Relaxed point defects in B3AsP2 (Cmc21)

Each is one defect in a periodic cell, named by the atoms that it adds and removes. Nearby atoms may have rearranged, and its site needn't be the most stable one. Unless it was free, the lattice is the bulk crystal's, which may come from another functional.

One interstitial H atom (As12B36HP24, charge +1), loosely relaxed in r2SCAN:
73
Lattice="-9.7417 0 0 -4.8709 -8.437 0 0 0 10.7722" pbc="T T T"
B -9.743 -4.603 0.041
B -4.842 -1.77 0.045
P -6.558 -6.447 0.647
H -5.475 -8.107 0.656
As -9.734 -6.569 0.669
P -12.953 -6.533 0.665
P -11.391 -3.766 0.653
P -8.114 -3.726 0.666
As -4.852 -3.736 0.672
As -9.704 -1.187 0.728
P -6.481 -0.912 0.66
P -3.205 -0.905 0.66
B -12.92 -6.528 2.648
B -6.558 -6.504 2.639
B -11.433 -3.717 2.644
B -6.55 -0.894 2.648
B -3.167 -0.895 2.647
B -9.733 -6.637 2.739
B -4.86 -3.818 2.742
B -8.047 -3.714 2.655
B -9.723 -1.051 2.783
P -11.366 -7.505 3.349
P -8.093 -7.498 3.344
As -4.867 -7.488 3.345
P -3.228 -4.695 3.349
As -9.739 -4.67 3.366
P -6.492 -4.686 3.353
P -8.073 -1.89 3.37
P -1.635 -1.897 3.364
As -4.858 -1.85 3.367
B -11.419 -7.527 5.336
B -8.04 -7.53 5.332
B -6.545 -4.71 5.338
B -3.173 -4.723 5.335
B -8.033 -1.91 5.35
B -1.679 -1.908 5.348
B -4.869 -7.42 5.427
B -9.735 -4.602 5.434
B -4.86 -1.787 5.437
P -12.973 -6.549 6.032
P -6.506 -6.544 6.029
P -11.376 -3.742 6.037
P -8.099 -3.736 6.039
P -6.498 -0.921 6.04
P -3.226 -0.918 6.041
As -9.731 -6.571 6.051
As -4.858 -3.757 6.054
As -9.731 -0.951 6.057
B -12.922 -6.523 8.024
B -6.567 -6.507 8.017
B -11.427 -3.713 8.022
B -8.053 -3.71 8.022
B -6.549 -0.889 8.024
B -3.176 -0.895 8.03
B -9.737 -6.634 8.121
B -4.86 -3.815 8.122
B -9.735 -1.018 8.134
P -11.37 -7.503 8.728
P -8.097 -7.496 8.723
As -4.881 -7.474 8.717
As -9.737 -4.666 8.743
P -6.499 -4.677 8.717
P -3.225 -4.69 8.724
P -8.084 -1.876 8.713
P -1.629 -1.891 8.725
As -4.86 -1.848 8.748
B -11.419 -7.526 10.714
B -8.035 -7.513 10.708
B -4.87 -7.233 10.747
B -3.183 -4.723 10.71
B -6.547 -4.647 10.698
B -7.987 -1.9 10.687
B -1.694 -1.947 10.709

One interstitial H atom (As12B36HP24, charge -1), loosely relaxed in r2SCAN:
73
Lattice="-9.7417 0 0 -4.8709 -8.437 0 0 0 10.7722" pbc="T T T"
B -9.741 -4.613 0.053
B -4.875 -1.798 0.059
P -6.545 -6.523 0.647
P -6.527 -0.938 0.649
As -9.732 -6.59 0.664
P -12.934 -6.51 0.651
As -4.867 -3.768 0.671
P -11.36 -3.718 0.658
P -8.125 -3.725 0.658
As -9.754 -0.927 0.688
P -3.227 -0.94 0.651
B -12.926 -6.548 2.634
B -6.558 -6.544 2.632
B -11.432 -3.725 2.643
B -8.057 -3.733 2.643
B -6.567 -0.916 2.639
B -3.183 -0.923 2.64
B -9.737 -6.66 2.736
B -4.868 -3.84 2.74
B -9.742 -1.07 2.745
P -11.375 -7.527 3.341
P -8.096 -7.526 3.339
As -4.871 -7.517 3.347
P -6.502 -4.716 3.342
P -3.23 -4.713 3.342
P -8.102 -1.906 3.349
As -9.744 -4.689 3.363
As -4.874 -1.873 3.366
P -1.635 -1.908 3.354
B -11.423 -7.551 5.328
B -8.049 -7.558 5.327
B -6.554 -4.737 5.331
B -3.176 -4.741 5.33
B -8.045 -1.938 5.332
B -1.689 -1.929 5.337
B -4.87 -7.437 5.424
B -9.743 -4.623 5.435
B -4.873 -1.81 5.439
P -12.973 -6.567 6.029
P -6.514 -6.57 6.027
P -11.383 -3.759 6.045
P -8.104 -3.76 6.043
P -6.515 -0.947 6.041
P -3.234 -0.945 6.045
As -9.738 -6.594 6.056
As -4.867 -3.781 6.064
As -9.738 -0.981 6.051
B -12.927 -6.554 8.007
B -6.562 -6.547 8.009
B -11.443 -3.736 8.032
B -8.05 -3.746 8.031
B -6.568 -0.92 8.033
B -3.183 -0.926 8.035
B -9.739 -6.663 8.128
B -4.87 -3.844 8.142
B -9.747 -1.072 8.115
P -11.378 -7.528 8.729
P -8.096 -7.529 8.729
As -4.872 -7.54 8.683
P -6.502 -4.723 8.749
P -8.106 -1.91 8.741
P -1.634 -1.916 8.743
As -9.746 -4.689 8.751
P -3.239 -4.724 8.752
As -4.875 -1.874 8.757
H -4.837 -5.81 9.976
B -4.863 -6.936 10.59
B -8.041 -7.553 10.719
B -11.424 -7.54 10.721
B -6.605 -4.689 10.741
B -3.134 -4.694 10.737
B -8.077 -1.914 10.735
B -1.667 -1.918 10.737

One interstitial H atom (As24B72HP48, atomic moments summing to 0.6 μB), relaxed in r2SCAN:
145
Lattice="9.7417 5.6246 5.3861 -9.7417 5.6246 5.3861 0 -11.2493 5.3861" pbc="T T T"
As 0.002 -0.956 0.652
B -1.7 1.913 2.645
B 1.704 1.914 2.645
B 0.001 -1.013 2.722
P -1.638 -1.883 3.336
P 1.638 -1.884 3.335
P -3.237 0.925 3.346
P 3.236 0.926 3.346
As 0.001 0.959 3.346
As 0 -4.668 3.354
H -0.002 -8.846 4.706
B 0 -9.982 5.321
B -1.727 -7.511 5.345
B 1.724 -7.512 5.344
B -3.188 -4.71 5.327
B 3.185 -4.711 5.327
B -1.691 -1.909 5.325
B 1.689 -1.907 5.324
B -6.564 0.899 5.329
B -3.183 0.899 5.329
B 3.182 0.899 5.33
B 6.562 0.899 5.329
B -8.051 3.716 5.322
B -1.694 3.715 5.33
B 1.692 3.716 5.329
B 8.051 3.716 5.322
B 0 -4.608 5.425
B -4.873 -1.794 5.426
B 4.873 -1.796 5.425
B 0 1.02 5.418
B -4.871 3.826 5.427
B 4.872 3.828 5.427
P -3.251 -6.526 6.04
P 3.251 -6.527 6.04
As -4.874 -3.759 6.048
As 4.874 -3.76 6.048
P -1.639 -3.736 6.031
P 1.64 -3.736 6.032
P -6.51 -0.926 6.034
P -3.232 -0.928 6.034
As 0 -0.948 6.043
P 3.234 -0.926 6.032
P 6.511 -0.928 6.035
P -8.104 1.887 6.033
As -4.871 1.857 6.047
P -1.639 1.887 6.03
P 1.641 1.886 6.031
As 4.873 1.86 6.048
P 8.105 1.887 6.032
P -6.507 4.697 6.033
P -3.233 4.699 6.036
As 0.001 4.672 6.048
P 3.234 4.699 6.036
P 6.511 4.698 6.034
P -1.691 -9.333 6.055
P 1.693 -9.336 6.055
As 0 -6.575 6.057
B -3.185 -6.52 8.025
B 3.189 -6.52 8.026
B -1.69 -3.713 8.018
B 1.693 -3.713 8.018
B -6.56 -0.906 8.021
B -3.178 -0.9 8.019
B 3.183 -0.901 8.018
B 6.565 -0.905 8.022
B -8.049 1.914 8.018
B -1.689 1.912 8.018
B 1.694 1.913 8.017
B 8.052 1.913 8.018
B -6.559 4.724 8.02
B -3.18 4.722 8.022
B 3.185 4.72 8.022
B 6.563 4.725 8.02
B -1.693 7.528 8.018
B 1.697 7.527 8.018
B 0.001 -6.639 8.124
B -4.871 -3.828 8.119
B 4.872 -3.827 8.119
B 0.001 -1.017 8.114
B -4.872 1.795 8.117
B 4.875 1.794 8.117
B 0.001 4.609 8.118
B -4.867 7.42 8.122
B 4.869 7.42 8.122
As -4.874 -7.485 8.744
P -1.642 -7.506 8.731
P 1.642 -7.506 8.73
As 4.875 -7.485 8.744
P -6.509 -4.701 8.726
P -3.232 -4.696 8.729
As 0 -4.67 8.74
P 3.232 -4.695 8.729
P 6.509 -4.701 8.726
P -8.104 -1.893 8.734
As -4.87 -1.86 8.742
P -1.64 -1.887 8.721
P 1.641 -1.887 8.721
As 4.871 -1.859 8.741
P 8.106 -1.893 8.736
P -6.512 0.926 8.726
P -3.233 0.927 8.722
P 3.233 0.928 8.722
P 6.512 0.925 8.726
As 0.001 0.952 8.734
P -1.639 3.74 8.726
P 1.639 3.739 8.726
As -4.872 3.763 8.741
As 4.873 3.762 8.742
P -3.231 6.547 8.729
P 3.231 6.546 8.729
As 0 6.576 8.742
B -6.549 -4.728 10.714
B -3.179 -4.722 10.714
B 3.177 -4.723 10.715
B 6.548 -4.725 10.714
B -1.694 -1.915 10.706
B 1.691 -1.915 10.706
B -3.182 0.902 10.708
B 3.18 0.901 10.708
B -1.692 3.714 10.712
B 1.691 3.714 10.712
B 0 -4.609 10.81
B -4.865 -1.791 10.812
B 4.865 -1.792 10.812
B 0 1.015 10.805
B 0 6.64 10.812
As -4.863 -3.762 11.438
As 4.864 -3.762 11.438
P -1.638 -3.741 11.417
P 1.639 -3.741 11.418
As 0 -0.964 11.416
P -3.226 -0.925 11.418
P 3.227 -0.926 11.417
P -1.642 1.886 11.41
P 1.643 1.885 11.411
As 0.001 4.67 11.437
B -3.176 -0.903 13.405
B 3.18 -0.904 13.405
B -1.69 1.901 13.394
B 1.694 1.903 13.394
B 0.002 -1.067 13.481
B 0.001 4.61 13.513
P -1.642 -1.898 14.108
P 1.644 -1.901 14.107
As 0.001 0.899 14.053
